Relaxed crystal structures

YPt3Si (P4mm), relaxed in revTPSS:
{"group": "P4mm", "cell": {"a": 3.994, "c": 5.451}, "sites": [["Y", "1a", 0, 0, 0], ["Pt", "1b", 0.5, 0.5, 0.1629], ["Pt", "2c", 0.5, 0, 0.5115], ["Si", "1b", 0.5, 0.5, 0.7489]]}
